Relaxed structures from a DFT study of these cases:
- C on Si's site with added H near the interface of SiO2 on Si(001)
- C on Si's site near the interface of SiO2 on Si(001)

They can include metastable forms and reference structures, such as a clean host or a free molecule. Learned potentials proposed many of the starting structures, and made any amorphous part.

A periodic cell (CH7O86Si165, net moment 1 μB), relaxed in r2SCAN:
259
Lattice="12.1738 0 0 0 12.1738 0 -0.3008 0.1299 29.8115" pbc="T T T"
O 0.988 8.315 0.009
O 5.994 6.059 0.11
Si 9.378 11.24 0.108
O 3.836 1.372 0.224
Si 2.484 8.94 0.408
Si 2.284 0.912 0.547
O 10.436 10.082 0.486
Si 4.503 5.542 0.643
Si 11.747 7.666 0.638
Si 7.134 10.552 0.634
Si 5.315 1.905 0.711
Si 11.928 3.896 0.746
Si 7.482 6.606 0.68
Si 9.58 3.273 0.902
O 9.888 0.299 1.009
Si 2.344 10.967 1.693
Si 3.538 7.328 1.833
Si 6.135 0.061 1.938
Si 7.223 8.576 1.943
Si 10.924 9.419 1.93
Si 1.134 2.417 1.961
Si 8.429 4.951 2.046
Si 12.118 5.857 1.994
Si 4.839 3.723 2.078
Si 9.678 1.379 2.225
Si 0.533 10.398 3.174
Si 4.196 11.539 3.164
Si 2.939 3.121 3.328
Si 1.783 6.624 3.27
Si 5.345 7.992 3.255
Si 9.059 9.078 3.344
Si 7.825 0.669 3.449
Si 6.659 4.266 3.426
Si 10.263 5.538 3.399
Si 11.598 1.761 3.459
Si 3.563 1.199 4.577
Si 1.141 8.53 4.557
Si 10.889 3.658 4.704
Si 2.378 4.898 4.735
Si 6.008 6.161 4.66
Si 4.774 9.782 4.654
Si 8.458 10.944 4.69
Si -0.035 12.086 4.734
Si 7.218 2.458 4.807
Si 9.665 7.325 4.775
Si 1.793 0.582 6.029
Si 5.347 1.8 6.044
Si 11.535 7.95 6.035
Si 2.946 9.131 5.991
Si 6.619 10.344 6.044
Si 9.079 3.053 6.097
Si 0.531 4.285 6.059
Si 4.216 5.505 6.055
Si 7.814 6.719 6.083
Si 10.277 11.537 6.067
Si 9.681 1.21 7.42
Si 1.147 2.426 7.375
Si 4.792 3.647 7.395
Si 8.444 4.885 7.434
Si -0.063 6.114 7.409
Si 3.58 7.327 7.4
Si 10.888 9.732 7.438
Si 2.367 10.94 7.398
Si 5.99 12.16 7.419
Si 7.231 8.536 7.453
Si 2.965 3.036 8.737
Si 7.835 0.616 8.76
Si 11.505 1.842 8.768
Si 6.614 4.247 8.775
Si 10.282 5.509 8.777
Si 1.763 6.697 8.77
Si 5.399 7.915 8.795
Si 9.076 9.113 8.826
Si 0.537 10.371 8.771
Si 4.17 11.52 8.792
Si 3.559 1.212 10.108
Si 7.253 2.442 10.141
Si 10.913 3.685 10.134
Si 2.387 4.848 10.109
Si 6.013 6.072 10.147
Si 1.124 8.528 10.108
Si 8.431 10.973 10.131
Si -0.079 12.198 10.132
Si 9.688 7.274 10.211
Si 4.757 9.702 10.184
Si 5.398 1.816 11.448
Si 1.742 0.611 11.497
Si 9.085 3.101 11.5
Si 0.595 4.246 11.499
Si 4.189 5.446 11.504
Si 7.828 6.665 11.544
Si 11.561 7.866 11.548
Si 2.91 9.036 11.528
Si 6.596 10.365 11.49
Si 10.255 11.603 11.481
Si 4.851 3.619 12.841
Si 7.113 8.51 12.825
Si 10.794 9.726 12.787
Si 2.304 10.913 12.802
Si 5.972 12.201 12.839
Si 9.691 1.287 12.851
Si 1.191 2.436 12.905
Si 0.24 6.075 12.925
Si 3.372 7.145 12.917
Si 8.535 4.89 12.961
C 1.885 6.406 13.95
Si 8.939 9.172 14.146
Si 0.426 10.364 14.113
Si 7.806 0.752 14.151
Si 10.494 5.57 14.238
Si 5.247 7.923 14.18
Si 4.101 11.566 14.153
Si 11.493 1.908 14.267
Si 3.055 3.057 14.258
Si 6.614 4.236 14.291
H 1.572 7.262 14.603
Si 2.398 5.079 15.305
Si 8.318 11.069 15.42
Si 5.961 6.16 15.512
Si 9.735 7.429 15.498
Si -0.155 12.14 15.497
Si 3.566 1.161 15.622
Si 4.7 9.77 15.562
Si 10.922 3.734 15.68
Si 7.145 2.387 15.753
Si 0.85 8.88 15.845
Si 7.932 6.587 16.666
Si 1.762 0.192 16.825
Si 0.699 4.476 16.844
Si 6.393 10.918 16.765
Si 10.15 11.502 16.786
Si 8.873 3.551 16.903
Si 4.139 5.684 16.89
Si 2.8 9.482 16.94
Si 5.516 1.052 16.991
O 8.258 5.055 17.148
Si 11.069 8.615 17.077
O 2.435 10.998 17.45
O 0.386 5.921 17.547
O 10.417 10.046 17.509
H 4.387 4.377 17.575
H 9.878 0.339 17.842
O 7.854 7.632 17.921
O 1.244 3.545 18.087
O 1.192 0.946 18.151
O 6.857 10.162 18.162
O 3.046 8.537 18.268
O 9.203 3.1 18.447
O 11.25 7.896 18.529
Si 4.099 7.343 18.643
Si 11.69 6.379 18.835
Si 7.015 8.683 18.809
O 10.386 5.445 18.916
O 5.529 8.058 18.934
Si 1.615 2.25 18.991
Si 4.622 1.363 19.201
O 3.22 2.218 19.239
Si 9.645 4.177 19.584
O 4.348 12.046 19.818
O 3.704 6.721 20.117
O 5.652 2.152 20.175
O 0.406 6.299 20.164
O 7.812 8.839 20.203
O 0.782 2.165 20.381
O 8.388 4.724 20.407
O 10.705 3.471 20.537
H 2.141 11.042 20.587
O 6.055 5.74 20.795
O 10.63 0.909 21.104
O 8.03 1.487 21.064
H 2.388 7.973 21.053
O 8.752 11.161 21.111
Si 3.471 11.42 21.056
Si 11.543 2.263 21.163
Si 4.692 6.38 21.382
Si 6.579 2.043 21.497
Si 7.264 4.956 21.519
Si 8.131 9.722 21.522
Si 9.151 0.461 21.625
Si 0.535 6.929 21.646
O 1.7 8.043 21.723
O 4.212 10.129 21.69
O 11.313 7.625 22.049
O 6.755 3.533 22.104
O 3.355 0.381 22.209
O 5.06 7.731 22.18
O 3.994 5.273 22.327
O 6.733 9.855 22.316
O 9.202 9.038 22.499
O 5.883 1.088 22.62
O 0.803 5.674 22.631
Si 5.247 9.285 22.587
O 11.792 2.677 22.709
O 7.769 5.858 22.768
O 9.07 0.545 23.242
Si 4.361 1.155 23.203
O 3.93 2.706 23.157
O 9.963 4.581 23.201
Si 10.391 8.234 23.213
Si 3.886 4.249 23.578
Si 11.006 3.526 23.845
Si 8.948 5.658 23.86
O 9.731 7.047 24.106
Si 1.09 5.311 24.17
O 11.293 9.147 24.21
O 5.002 9.439 24.19
O 2.463 4.493 24.291
O 11.329 0.246 24.45
Si 9.876 0.937 24.578
O 4.272 0.47 24.677
O 10.116 2.526 24.746
O -0.09 4.343 24.731
O 5.056 4.527 24.67
O 1.167 6.674 25.018
O 1.725 11.997 24.958
O 4.813 7.061 25.127
O 8.385 5.11 25.264
Si 5.449 8.512 25.447
O 7.076 8.49 25.601
Si 0.247 12.158 25.599
Si 11.194 9.375 25.821
Si 3.114 12.283 25.755
O 9.089 0.432 25.876
Si 4.955 5.628 25.854
O 9.603 9.423 26.094
O -0.225 10.748 26.283
Si 1.138 7.378 26.471
O 2.278 8.527 26.501
O 0.338 1.311 26.567
O 11.881 8.133 26.623
Si 8.088 9.26 26.617
O 2.934 1.398 26.731
Si 7.753 5.076 26.744
O 3.336 11.009 26.724
O 3.686 5.253 26.762
O 6.286 5.752 26.75
O 7.472 10.749 26.808
O 4.836 8.977 26.878
O 7.46 3.557 27.193
Si 8.303 12.09 27.171
Si 3.341 9.483 27.254
Si 1.579 1.924 27.459
O 1.765 3.547 27.616
O 1.397 6.208 27.583
O 7.299 1.035 27.743
Si 2.489 5.006 27.809
O 8.742 5.875 27.755
O 8.185 8.469 28.023
Si 7.304 2.509 28.404
O 9.342 11.718 28.354
Si 8.752 7.148 28.792
O 3.034 9.383 28.844
O 1.296 1.206 28.887
H -0.143 4.262 29.148
H 6.04 10.465 29.207
O 5.915 2.587 29.252
O 8.582 2.79 29.347
O 3.175 5.154 29.273
O 10.283 7.414 29.324

A periodic cell (CH7O86Si165, charge +1), relaxed in r2SCAN:
259
Lattice="12.1738 0 0 0 12.1738 0 -0.3008 0.1299 29.8115" pbc="T T T"
O 0.97 8.329 0.009
O 5.98 6.07 0.11
Si 9.363 11.255 0.105
O 3.816 1.39 0.224
Si 2.467 8.951 0.404
Si 2.264 0.927 0.542
O 10.417 10.09 0.479
Si 4.491 5.55 0.64
Si 11.729 7.68 0.632
Si 7.119 10.567 0.627
Si 5.297 1.922 0.701
Si 11.91 3.909 0.737
Si 7.469 6.615 0.673
Si 9.563 3.282 0.896
O 9.878 0.302 1.022
Si 2.327 10.983 1.685
Si 3.522 7.339 1.825
Si 6.118 0.078 1.929
Si 7.209 8.59 1.933
Si 10.907 9.435 1.923
Si 1.115 2.433 1.957
Si 8.414 4.961 2.043
Si 12.1 5.87 1.987
Si 4.826 3.735 2.076
Si 9.661 1.393 2.224
Si 5.329 8.008 3.242
Si 0.515 10.419 3.165
Si 4.178 11.559 3.153
Si 2.921 3.139 3.32
Si 1.766 6.641 3.26
Si 9.041 9.097 3.337
Si 7.804 0.688 3.442
Si 6.643 4.28 3.423
Si 10.247 5.554 3.393
Si 11.579 1.784 3.46
Si 1.123 8.55 4.543
Si 3.545 1.219 4.57
Si 5.991 6.179 4.649
Si 4.756 9.8 4.636
Si 10.867 3.68 4.707
Si 2.361 4.917 4.725
Si 8.44 10.964 4.682
Si 12.123 12.107 4.729
Si 7.2 2.475 4.805
Si 9.648 7.343 4.765
Si 1.778 0.607 6.024
Si 5.326 1.822 6.04
Si 4.197 5.527 6.042
Si 11.519 7.972 6.021
Si 2.928 9.155 5.974
Si 6.596 10.361 6.028
Si 9.053 3.078 6.099
Si 0.518 4.305 6.052
Si 7.797 6.735 6.07
Si 10.258 11.567 6.059
Si 9.671 1.241 7.42
Si 1.136 2.451 7.374
Si 4.77 3.676 7.388
Si 8.41 4.911 7.439
Si 12.094 6.135 7.394
Si 3.559 7.352 7.381
Si 7.209 8.552 7.433
Si 10.867 9.755 7.418
Si 2.354 10.961 7.387
Si 5.974 12.174 7.403
Si 7.816 0.636 8.739
Si 2.955 3.062 8.739
Si 0.513 10.404 8.748
Si 11.499 1.878 8.773
Si 6.571 4.282 8.789
Si 10.266 5.522 8.759
Si 1.746 6.726 8.752
Si 5.377 7.933 8.776
Si 9.053 9.134 8.797
Si 4.156 11.542 8.783
Si -0.084 0.052 10.123
Si 3.564 1.236 10.103
Si 7.227 2.459 10.115
Si 10.907 3.725 10.145
Si 2.355 4.882 10.102
Si 1.078 8.553 10.079
Si 8.426 10.994 10.104
Si 5.947 6.114 10.175
Si 9.656 7.289 10.169
Si 4.756 9.716 10.165
Si 1.743 0.656 11.479
Si 5.398 1.841 11.456
Si 9.058 3.095 11.462
Si 0.586 4.326 11.527
Si 7.813 6.664 11.512
Si 11.504 7.901 11.517
Si 2.866 9.11 11.479
Si 6.592 10.41 11.467
Si 10.247 11.622 11.461
Si 4.114 5.463 11.565
Si 6.012 0.058 12.85
Si 9.675 1.294 12.821
Si 3.02 7.161 12.85
Si 7.223 8.565 12.756
Si 10.832 9.766 12.773
Si 2.324 10.968 12.785
Si 1.195 2.486 12.877
Si 4.815 3.623 12.873
Si 8.484 4.864 12.906
Si 0.136 6.163 12.966
H 4.185 7.778 13.765
Si 0.52 10.257 14.09
Si 4.144 11.594 14.136
Si 7.851 0.736 14.194
Si 11.502 1.897 14.184
Si 10.405 5.503 14.18
C 1.664 6.684 14.156
Si 8.999 9.194 14.151
Si 3.013 3.095 14.283
Si 6.614 4.228 14.279
Si 5.64 8.079 14.395
Si 2.329 5.168 15.326
Si 1.173 8.27 15.317
Si 9.711 7.357 15.423
Si -0.085 12.15 15.382
Si 8.399 11.059 15.493
Si 10.907 3.693 15.626
Si 5.993 6.12 15.556
Si 4.809 9.878 15.622
Si 3.577 1.141 15.656
Si 7.16 2.396 15.765
Si 7.968 6.58 16.71
Si 2.827 9.237 16.725
Si 10.373 11.356 16.717
Si 0.693 4.326 16.813
Si 11.376 8.327 16.755
Si 1.766 12.223 16.779
Si 8.897 3.542 16.909
Si 4.121 5.667 16.88
Si 6.479 10.985 16.855
Si 5.539 1.089 17.024
O 10.97 9.869 17.046
O 2.155 10.668 17.114
O 8.301 5.052 17.179
H 4.367 4.309 17.454
O 0.488 5.667 17.694
O 1.204 3.19 17.869
O 7.883 7.654 17.929
H 10.168 12.107 17.983
O 3.039 8.429 18.145
O 1.365 0.629 18.248
O 6.891 10.177 18.233
O 11.459 7.797 18.295
O 9.27 3.097 18.438
Si 4.113 7.299 18.635
Si 7.022 8.675 18.84
Si 11.753 6.319 18.855
O 5.53 8.053 18.887
Si 1.622 2.057 18.954
O 10.377 5.495 18.974
Si 4.62 1.361 19.227
O 3.213 2.203 19.244
Si 9.664 4.182 19.596
O 4.336 12.025 19.794
O 3.715 6.718 20.114
O 5.634 2.148 20.209
O 0.425 6.352 20.203
O 7.798 8.793 20.245
O 0.747 2.075 20.314
O 8.374 4.676 20.396
O 10.74 3.474 20.526
H 2.138 11.029 20.584
O 6.06 5.732 20.796
O 10.6 0.897 21.089
O 8.012 1.473 21.07
Si 11.537 2.231 21.144
H 2.396 8.017 21.11
O 8.731 11.141 21.093
Si 3.469 11.407 21.052
Si 4.696 6.371 21.389
Si 6.572 2.039 21.526
Si 7.268 4.945 21.523
Si 8.119 9.71 21.548
Si 9.129 0.438 21.622
Si 0.542 6.958 21.694
O 4.209 10.114 21.677
O 1.728 8.048 21.801
O 6.753 3.531 22.123
O 11.319 7.667 22.065
O 3.363 0.378 22.192
O 5.063 7.724 22.179
O 3.992 5.263 22.323
O 6.72 9.858 22.332
O 9.194 9.048 22.534
O 5.879 1.086 22.647
Si 5.236 9.279 22.595
O 11.806 2.653 22.683
O 0.779 5.683 22.656
O 7.792 5.856 22.753
O 9.054 0.501 23.238
Si 4.349 1.152 23.211
O 3.914 2.701 23.159
O 9.982 4.578 23.186
Si 10.391 8.247 23.24
Si 3.879 4.245 23.582
Si 11.012 3.503 23.822
Si 8.966 5.65 23.855
O 9.743 7.039 24.112
Si 1.076 5.301 24.19
O 11.29 9.155 24.24
O 4.976 9.436 24.192
O 2.461 4.502 24.296
O 11.31 0.228 24.456
Si 9.857 0.918 24.57
O 4.249 0.463 24.679
O 10.098 2.509 24.702
O -0.087 4.302 24.728
O 5.05 4.524 24.671
O 1.132 6.658 25.046
O 1.704 11.993 24.965
O 4.802 7.059 25.124
O 8.389 5.101 25.253
Si 5.434 8.511 25.45
O 7.061 8.499 25.599
Si 0.228 12.158 25.61
Si 3.094 12.281 25.761
O 9.063 0.441 25.874
Si 4.948 5.627 25.854
Si 11.182 9.383 25.851
O 9.588 9.428 26.108
O -0.241 10.756 26.313
Si 1.12 7.379 26.49
O 2.262 8.527 26.502
O 0.318 1.322 26.563
Si 8.069 9.267 26.62
O 2.915 1.399 26.733
Si 7.752 5.078 26.732
O 6.286 5.755 26.739
O 11.866 8.139 26.652
O 3.322 11.01 26.73
O 3.681 5.257 26.767
O 7.454 10.755 26.815
O 4.821 8.974 26.881
O 7.457 3.561 27.187
Si 8.281 12.1 27.17
Si 3.326 9.483 27.254
Si 1.56 1.933 27.454
O 1.751 3.555 27.613
O 1.393 6.216 27.606
O 7.274 1.041 27.744
O 8.737 5.881 27.745
Si 2.482 5.009 27.812
O 8.159 8.473 28.026
Si 7.285 2.517 28.399
O 9.326 11.74 28.355
Si 8.738 7.152 28.783
O 3.02 9.387 28.845
O 1.273 1.22 28.886
H -0.158 4.276 29.141
O 5.895 2.607 29.245
H 6.02 10.481 29.202
O 8.561 2.794 29.35
O 3.167 5.148 29.278
O 10.267 7.424 29.322

A periodic cell (CH7O86Si165, charge +1), relaxed in r2SCAN:
259
Lattice="12.1738 0 0 0 12.1738 0 -0.3008 0.1299 29.8115" pbc="T T T"
O 0.969 8.332 0.013
O 5.974 6.073 0.113
Si 9.357 11.26 0.107
O 3.809 1.392 0.227
Si 2.463 8.957 0.412
Si 2.257 0.93 0.545
O 10.409 10.093 0.479
Si 4.486 5.555 0.648
Si 11.728 7.684 0.639
Si 7.112 10.572 0.628
Si 5.29 1.923 0.707
Si 11.903 3.912 0.741
Si 7.463 6.619 0.677
Si 9.556 3.285 0.901
O 9.873 0.304 1.026
Si 2.318 10.987 1.69
Si 3.515 7.342 1.832
Si 6.11 0.079 1.933
Si 7.201 8.595 1.935
Si 10.899 9.439 1.924
Si 1.106 2.435 1.96
Si 8.407 4.964 2.046
Si 12.094 5.872 1.992
Si 4.818 3.737 2.081
Si 9.653 1.396 2.228
Si 5.322 8.011 3.246
Si 0.505 10.422 3.168
Si 4.169 11.56 3.157
Si 2.912 3.14 3.323
Si 1.758 6.643 3.265
Si 9.033 9.099 3.34
Si 7.796 0.689 3.446
Si 6.636 4.282 3.426
Si 10.239 5.556 3.397
Si 11.57 1.785 3.463
Si 1.112 8.551 4.546
Si 3.534 1.219 4.572
Si 4.745 9.801 4.64
Si 10.857 3.68 4.71
Si 2.35 4.917 4.729
Si 5.981 6.18 4.652
Si 8.432 10.964 4.687
Si 12.112 12.109 4.733
Si 7.189 2.475 4.806
Si 9.637 7.345 4.768
Si 1.766 0.608 6.026
Si 5.314 1.822 6.04
Si 4.186 5.527 6.044
Si 11.508 7.973 6.025
Si 2.917 9.155 5.977
Si 6.586 10.361 6.031
Si 9.043 3.075 6.101
Si 0.505 4.307 6.057
Si 7.786 6.736 6.072
Si 10.25 11.564 6.066
Si 9.655 1.237 7.424
Si 1.124 2.452 7.376
Si 4.756 3.673 7.387
Si 8.397 4.907 7.437
Si 12.081 6.137 7.399
Si 3.547 7.351 7.383
Si 7.195 8.55 7.436
Si 10.86 9.754 7.428
Si 2.34 10.961 7.386
Si 5.96 12.175 7.404
Si 7.802 0.627 8.745
Si 2.939 3.068 8.742
Si 11.484 1.876 8.773
Si 6.558 4.276 8.782
Si 10.248 5.525 8.76
Si 1.733 6.727 8.755
Si 5.363 7.932 8.781
Si 9.039 9.132 8.801
Si 0.511 10.396 8.759
Si 4.142 11.54 8.779
Si -0.103 0.05 10.123
Si 3.545 1.235 10.095
Si 7.211 2.454 10.113
Si 10.89 3.725 10.141
Si 2.353 4.89 10.107
Si 1.094 8.553 10.095
Si 8.403 10.982 10.116
Si 5.933 6.1 10.167
Si 9.633 7.286 10.175
Si 4.736 9.72 10.165
Si 5.38 1.827 11.448
Si 1.725 0.652 11.476
Si 9.043 3.096 11.459
Si 0.571 4.338 11.515
Si 7.78 6.672 11.515
Si 11.49 7.916 11.499
Si 2.884 9.081 11.506
Si 6.571 10.376 11.478
Si 10.229 11.614 11.46
Si 4.094 5.505 11.566
Si 9.653 1.289 12.812
Si 4.81 3.636 12.829
Si 7.088 8.51 12.802
Si 10.78 9.75 12.774
Si 2.298 10.955 12.769
Si 5.977 12.211 12.842
Si 1.155 2.49 12.866
Si 8.464 4.866 12.9
Si 0.136 6.189 12.939
Si 3.258 7.247 12.995
C 1.679 6.698 14.132
Si 8.92 9.157 14.123
Si 0.488 10.243 14.073
Si 4.104 11.573 14.136
Si 7.825 0.72 14.174
Si 11.474 1.885 14.19
Si 3.027 3.055 14.244
Si 10.396 5.521 14.167
Si 5.219 7.952 14.175
Si 6.588 4.2 14.27
Si 2.091 5.078 15.133
Si 1.153 8.265 15.316
Si 9.684 7.361 15.43
Si -0.117 12.128 15.382
Si 5.984 6.158 15.451
Si 8.369 11.033 15.454
Si 10.825 3.686 15.611
Si 4.765 9.8 15.563
Si 3.537 1.112 15.659
Si 7.118 2.364 15.751
H 3.024 5.719 16.417
Si 7.917 6.588 16.681
Si 11.356 8.332 16.746
Si 2.809 9.233 16.717
Si 10.325 11.341 16.701
Si 0.596 4.293 16.808
Si 6.442 10.934 16.79
Si 1.725 12.195 16.791
Si 8.818 3.543 16.904
Si 5.508 1.038 17.004
Si 4.464 5.688 17.135
O 10.934 9.864 17.061
O 8.204 5.049 17.161
O 2.123 10.646 17.151
H 4.449 4.291 17.643
O 0.507 5.639 17.699
O 1.209 3.164 17.81
O 7.754 7.617 17.932
H 10.106 12.107 17.956
O 3.038 8.379 18.12
O 6.917 10.195 18.191
O 1.329 0.616 18.258
O 11.475 7.788 18.28
O 9.208 3.113 18.434
Si 11.744 6.308 18.837
Si 4.158 7.394 18.758
Si 1.61 2.053 18.933
O 10.357 5.492 18.905
Si 7.033 8.725 18.86
O 5.509 8.216 19.074
Si 4.608 1.333 19.213
O 3.203 2.188 19.214
Si 9.635 4.204 19.572
O 4.316 12.01 19.807
O 5.622 2.134 20.188
O 0.374 6.321 20.21
O 3.691 6.788 20.201
O 7.885 8.838 20.219
O 0.738 2.126 20.291
O 8.365 4.728 20.386
O 10.72 3.506 20.5
H 2.119 11.029 20.617
O 6.038 5.761 20.799
O 10.602 0.937 21.083
O 8.009 1.495 21.063
Si 11.529 2.276 21.128
H 2.386 7.995 21.149
O 8.756 11.174 21.099
Si 3.452 11.408 21.076
Si 4.698 6.399 21.448
Si 6.56 2.047 21.507
Si 7.254 4.966 21.515
Si 8.144 9.743 21.544
Si 9.136 0.475 21.622
Si 0.505 6.966 21.686
O 4.19 10.118 21.716
O 1.644 8.106 21.751
O 6.733 3.545 22.09
O 11.273 7.646 22.071
O 3.357 0.395 22.201
O 5.085 7.739 22.241
O 6.72 9.884 22.286
O 3.996 5.279 22.361
O 5.876 1.099 22.638
O 9.188 9.083 22.561
Si 5.25 9.306 22.614
O 11.799 2.703 22.665
O 0.804 5.71 22.657
O 7.767 5.865 22.759
O 9.059 0.541 23.237
Si 4.35 1.163 23.218
O 3.918 2.713 23.178
O 9.963 4.601 23.187
Si 10.373 8.254 23.255
Si 3.877 4.252 23.613
Si 11.006 3.534 23.817
Si 8.94 5.663 23.863
O 9.707 7.057 24.128
Si 1.079 5.324 24.194
O 11.296 9.148 24.245
O 5.019 9.473 24.214
O 2.452 4.506 24.314
O 11.317 0.247 24.45
Si 9.866 0.941 24.573
O 4.258 0.469 24.683
O 10.109 2.53 24.705
O -0.098 4.338 24.722
O 5.047 4.536 24.699
O 1.713 12.005 24.963
O 1.14 6.678 25.053
O 4.807 7.081 25.133
O 8.365 5.106 25.256
Si 5.449 8.528 25.467
O 7.075 8.5 25.616
Si 0.235 12.172 25.604
Si 3.1 0.115 25.765
O 9.074 0.457 25.875
Si 4.944 5.652 25.872
Si 11.19 9.392 25.854
O 9.598 9.441 26.114
O -0.234 10.769 26.305
Si 1.125 7.391 26.502
O 2.273 8.532 26.514
O 0.324 1.334 26.559
Si 8.081 9.279 26.631
O 2.92 1.408 26.735
Si 7.742 5.093 26.743
O 11.874 8.155 26.663
O 3.323 11.018 26.733
O 3.672 5.287 26.777
O 6.28 5.779 26.76
O 7.463 10.768 26.81
O 4.831 8.989 26.895
O 7.442 3.577 27.198
Si 8.286 12.114 27.169
Si 3.333 9.493 27.266
Si 1.563 1.942 27.456
O 1.753 3.563 27.612
O 1.383 6.223 27.615
O 7.274 1.054 27.735
O 8.737 5.897 27.744
Si 2.476 5.02 27.822
O 8.17 8.492 28.04
Si 7.279 2.524 28.403
O 9.324 11.751 28.358
Si 8.738 7.161 28.791
O 1.271 1.226 28.884
O 3.021 9.398 28.855
H -0.166 4.278 29.145
O 5.889 2.604 29.249
H 6.016 10.486 29.202
O 3.161 5.152 29.287
O 10.268 7.425 29.327
O 8.556 2.797 29.351
